Relaxed surfaces of NaY3CuAu3Si4 (P63/mmc)

Miller indices refer to the conventional cell with roughly a = 8.4 Å, c = 7.9 Å. A slab's termination, or an adsorbate's site, needn't be the most stable one. Unless it was free, the lattice is the bulk crystal's, which may come from another functional.

A (10-11) slab (12 Au, 4 Cu, 4 Na, 16 Si and 12 Y atoms), relaxed in PBEsol with the first 24 atoms held:
48
Lattice="8.3247 0 0 4.1623 10.6883 0 0 0 24.2699" pbc="T T F"
Si 4.162 4.131 10.212
Si 8.325 4.04 10.311
Au 6.294 9.404 10.29
Au 10.356 9.404 10.29
Na 4.162 0.963 10.755
Y 8.325 0.963 10.755
Y 6.244 6.307 10.755
Y 10.406 6.307 10.755
Au 2.131 3.21 11.22
Au 6.193 3.21 11.22
Si 4.162 8.574 11.198
Si 8.325 8.483 11.297
Si 1.965 1.563 13.022
Si 6.36 1.563 13.022
Au 4.162 6.914 13.015
Cu 8.325 6.953 12.972
Na 4.162 3.875 13.416
Y 8.325 3.875 13.416
Y 6.244 9.22 13.416
Y 10.406 9.22 13.416
Au 4.162 0.837 13.817
Si 6.36 6.188 13.81
Si 10.289 6.188 13.81
Cu 8.325 0.798 13.859
Au 4.162 0.972 7.809
Si 6.138 6.326 7.76
Si 10.512 6.326 7.76
Cu 8.325 1.111 7.857
Na 8.325 8.589 7.898
Y 4.162 8.504 8.213
Y 2.112 3.269 8.256
Y 6.213 3.269 8.256
Au 8.325 5.559 8.341
Si 1.965 0.271 8.391
Si 6.36 0.271 8.391
Cu 4.162 5.48 8.399
Au 2.098 4.65 15.735
Au 6.227 4.65 15.735
Si 4.162 10.146 15.712
Si 8.325 10.002 15.812
Y 8.325 6.882 15.916
Y 2.051 1.595 15.995
Y 6.274 1.595 15.995
Na 4.162 6.839 16.174
Si 4.162 3.596 16.33
Au 6.208 9.111 16.37
Au 10.442 9.111 16.37
Si 8.325 3.711 16.471

A (10-11) slab (12 Au, 4 Cu, 4 Na, 16 Si and 12 Y atoms), relaxed in PBEsol with the first 16 atoms held:
48
Lattice="8.3247 0 0 4.1623 10.6883 0 0 0 26.0441" pbc="T T F"
Si 1.965 0.362 11.248
Si 6.36 0.362 11.248
Cu 4.162 5.661 11.297
Au 8.325 5.7 11.255
Si 4.162 4.131 12.972
Si 8.325 4.04 13.072
Au 6.294 9.404 13.05
Au 10.356 9.404 13.05
Na 4.162 0.963 13.515
Y 8.325 0.963 13.515
Y 6.244 6.307 13.515
Y 10.406 6.307 13.515
Au 2.131 3.21 13.98
Au 6.193 3.21 13.98
Si 4.162 8.574 13.959
Si 8.325 8.483 14.058
Si 8.331 9.233 7.668
Au 2.066 3.473 7.955
Na 8.273 5.685 8.116
Y 6.098 0.555 8.314
Y 2.238 0.511 8.363
Si 8.241 2.511 8.544
Si 4.368 2.941 8.536
Y 4.12 5.851 8.477
Au 6.437 8.07 8.652
Au 10.202 8.057 8.665
Cu 8.333 1.093 10.342
Au 4.167 1.253 10.459
Si 6.129 6.478 10.464
Si 10.515 6.493 10.503
Y 6.276 3.449 10.782
Y 4.15 8.764 10.845
Y 2.038 3.408 10.891
Na 8.324 8.825 10.869
Cu 8.364 6.667 15.343
Si 6.358 1.541 15.803
Au 4.14 7.169 16.048
Si 1.988 1.789 16.097
Y 8.038 4.006 16.089
Y 10.276 9.291 16.085
Y 6.397 9.353 16.067
Na 4.515 4.102 16.167
Cu 8.36 0.735 16.338
Au 4.179 0.978 16.531
Si 6.403 6.368 16.69
Si 10.235 6.277 16.775
Au 2.086 3.905 17.406
Si 8.294 7.604 17.48

A (11-22) slab (24 Au, 8 Cu, 8 Na, 32 Si and 24 Y atoms), relaxed in PBEsol with the first 36 atoms held:
96
Lattice="11.4702 0 0 0 14.4187 0 0 0 26.7538" pbc="T T F"
Na 5.428 0 11.945
Y 11.163 0 11.945
Au 2.597 1.173 11.911
Si 8.38 1.269 11.865
Si 2.645 5.941 11.865
Au 8.332 6.037 11.911
Y 5.428 7.209 11.945
Na 11.163 7.209 11.945
Au 2.525 8.382 11.98
Si 8.211 8.478 12.025
Si 2.476 13.15 12.025
Au 8.26 13.246 11.98
Au 6.785 2.345 13.377
Si 1.05 2.403 13.377
Y 3.918 3.605 13.377
Y 9.653 3.605 13.377
Si 6.785 4.806 13.377
Au 1.05 4.864 13.377
Cu 6.785 9.612 13.377
Si 1.05 9.747 13.377
Y 3.918 10.814 13.377
Y 9.653 10.814 13.377
Si 6.785 11.881 13.377
Cu 1.05 12.016 13.377
Si 5.36 8.478 14.729
Si 11.095 13.15 14.729
Y 2.408 0 14.809
Na 8.143 0 14.809
Au 10.974 1.173 14.843
Au 5.239 6.037 14.843
Na 2.408 7.209 14.809
Y 8.143 7.209 14.809
Au 11.046 8.382 14.774
Au 5.311 13.246 14.774
Si 5.191 1.269 14.889
Si 10.926 5.941 14.889
Y 10.532 10.697 7.689
Y 4.797 10.931 7.689
Si 7.738 9.675 8.071
Si 2.003 11.953 8.071
Cu 2.163 9.714 8.53
Cu 7.898 11.914 8.53
Na 2.733 0.358 8.786
Na 8.468 6.851 8.786
Au 5.786 8.373 8.928
Au 0.051 13.255 8.928
Si 0.211 8.495 9.001
Si 5.946 13.134 9.001
Y 8.529 0.176 9.196
Y 2.794 7.033 9.196
Si 11.325 1.229 9.252
Si 5.59 5.98 9.252
Au 5.593 1.071 9.36
Au 11.328 6.139 9.36
Au 9.585 9.485 10.202
Si 3.914 9.578 10.211
Au 3.85 12.143 10.202
Si 9.649 12.051 10.211
Cu 9.776 2.398 10.455
Si 4.091 2.573 10.518
Si 9.826 4.636 10.518
Cu 4.041 4.811 10.455
Y 1.116 3.538 10.576
Y 6.851 3.671 10.576
Y 6.713 10.731 10.749
Y 0.978 10.897 10.749
Cu 3.73 2.405 16.242
Y 0.908 3.621 16.19
Y 6.643 3.589 16.19
Cu 9.465 4.804 16.242
Y 0.978 10.784 16.196
Y 6.713 10.844 16.196
Si 9.485 2.483 16.267
Si 3.75 4.726 16.267
Au 3.816 9.509 16.323
Si 9.579 9.715 16.277
Si 3.844 11.913 16.277
Au 9.551 12.119 16.323
Si 2.043 8.338 17.435
Si 7.778 13.29 17.435
Au 8.016 8.354 17.474
Au 2.281 13.275 17.474
Y 5.129 0.068 17.616
Y 10.864 7.142 17.616
Si 2.331 1.247 17.693
Si 8.066 5.962 17.693
Na 10.845 0.019 17.782
Au 7.986 1.236 17.821
Au 2.251 5.973 17.821
Na 5.11 7.19 17.782
Y 3.652 3.499 18.93
Y 9.387 3.71 18.93
Au 0.78 2.552 19.003
Au 6.515 4.658 19.003
Si 6.248 2.295 19.131
Si 0.513 4.914 19.131

A (10-12) slab (18 Au, 6 Cu, 6 Na, 24 Si and 18 Y atoms), relaxed in PBEsol with the first 28 atoms held:
72
Lattice="8.3247 0 0 0 16.4367 0 0 0 25.683" pbc="T T F"
Na 0 1.894 11.111
Y 4.162 1.894 11.111
Y 0 10.112 11.111
Na 4.162 10.112 11.111
Si 4.162 13.285 11.623
Au 0 4.899 11.716
Cu 4.162 4.949 11.688
Si 0 13.168 11.688
Si 2.198 3.954 12.232
Si 6.127 3.954 12.232
Au 2.131 12.088 12.279
Au 6.193 12.088 12.279
Y 2.081 6.95 12.842
Y 6.244 6.95 12.842
Y 2.081 15.169 12.842
Y 6.244 15.169 12.842
Au 2.031 1.812 13.404
Au 6.294 1.812 13.404
Si 1.965 9.946 13.451
Si 6.36 9.946 13.451
Si 4.162 0.733 13.995
Cu 0 8.951 13.995
Au 4.162 9.002 13.967
Si 0 0.615 14.06
Na 0 3.788 14.572
Y 4.162 3.788 14.572
Y 0 12.006 14.572
Na 4.162 12.006 14.572
Na 4.162 8.333 7.648
Y 4.162 0.278 7.931
Si 4.162 3.208 8.32
Au 4.162 11.221 8.333
Si 0 3.37 8.651
Au 2.012 2.08 8.805
Au 6.312 2.08 8.805
Si 1.99 10.398 8.836
Si 6.335 10.398 8.836
Cu 0 11.495 8.756
Y 2.161 5.06 9.466
Y 6.163 5.06 9.466
Y 2.202 13.256 9.518
Y 6.122 13.256 9.518
Au 2.104 8.177 9.847
Au 6.221 8.177 9.847
Si 2.144 16.243 9.83
Si 6.18 16.243 9.83
Au 0 15.268 10.412
Si 4.162 6.97 10.531
Si 0 7.099 10.546
Cu 4.162 15.319 10.514
Si 0 6.937 15.148
Si 4.162 6.774 15.19
Cu 0 15.017 15.172
Au 4.162 15.054 15.299
Au 1.975 5.687 15.838
Au 6.35 5.687 15.838
Si 1.977 14.015 15.79
Si 6.348 14.015 15.79
Y 1.976 0.638 16.166
Y 6.349 0.638 16.166
Y 2.131 8.764 16.214
Y 6.194 8.764 16.214
Au 2.072 11.776 16.844
Au 6.253 11.776 16.844
Cu 4.162 2.369 16.944
Si 2.211 3.492 17.019
Si 6.114 3.492 17.019
Si 0 10.476 16.998
Si 4.162 10.594 17.247
Au 0 2.715 17.303
Y 4.162 5.325 17.794
Na 4.162 13.619 17.991

A (0001) slab (12 Au, 4 Cu, 4 Na, 16 Si and 12 Y atoms), relaxed in PBEsol with the first 24 atoms held:
48
Lattice="8.3247 0 0 -4.1623 7.2094 0 0 0 29.1089" pbc="T T F"
Si 2.198 1.269 11.595
Si 6.127 1.269 11.595
Au 0 2.345 11.595
Cu 4.162 2.403 11.595
Si 4.162 4.672 11.595
Si 0 4.806 11.595
Au -2.131 6.037 11.595
Au 2.131 6.037 11.595
Na 0 0 13.568
Y 4.162 0 13.568
Y -2.081 3.605 13.568
Y 2.081 3.605 13.568
Au 2.031 1.173 15.541
Au 6.294 1.173 15.541
Si 4.162 2.403 15.541
Si 0 2.537 15.541
Cu 0 4.806 15.541
Au 4.162 4.864 15.541
Si -1.965 5.941 15.541
Si 1.965 5.941 15.541
Na 0 0 17.513
Y 4.162 0 17.513
Y -2.081 3.605 17.513
Y 2.081 3.605 17.513
Au 2.01 1.161 7.662
Au 6.314 1.161 7.662
Si 4.162 2.403 7.709
Au 4.162 4.888 7.662
Si 0 2.523 7.819
Si -1.977 5.948 7.819
Si 1.977 5.948 7.819
Cu 0 4.806 8.282
Y 4.162 0.1 9.597
Y 2.168 3.555 9.597
Y 6.157 3.555 9.597
Na 0 0 9.67
Cu 4.162 2.403 19.217
Si 2.133 1.231 19.485
Si 6.192 1.231 19.485
Au 0 2.421 19.506
Si 4.162 4.747 19.485
Au -2.065 5.999 19.506
Au 2.065 5.999 19.506
Si 0 4.806 20.076
Y 4.162 0.263 21.185
Y 2.309 3.473 21.185
Y 6.016 3.473 21.185
Na 0 0 21.356
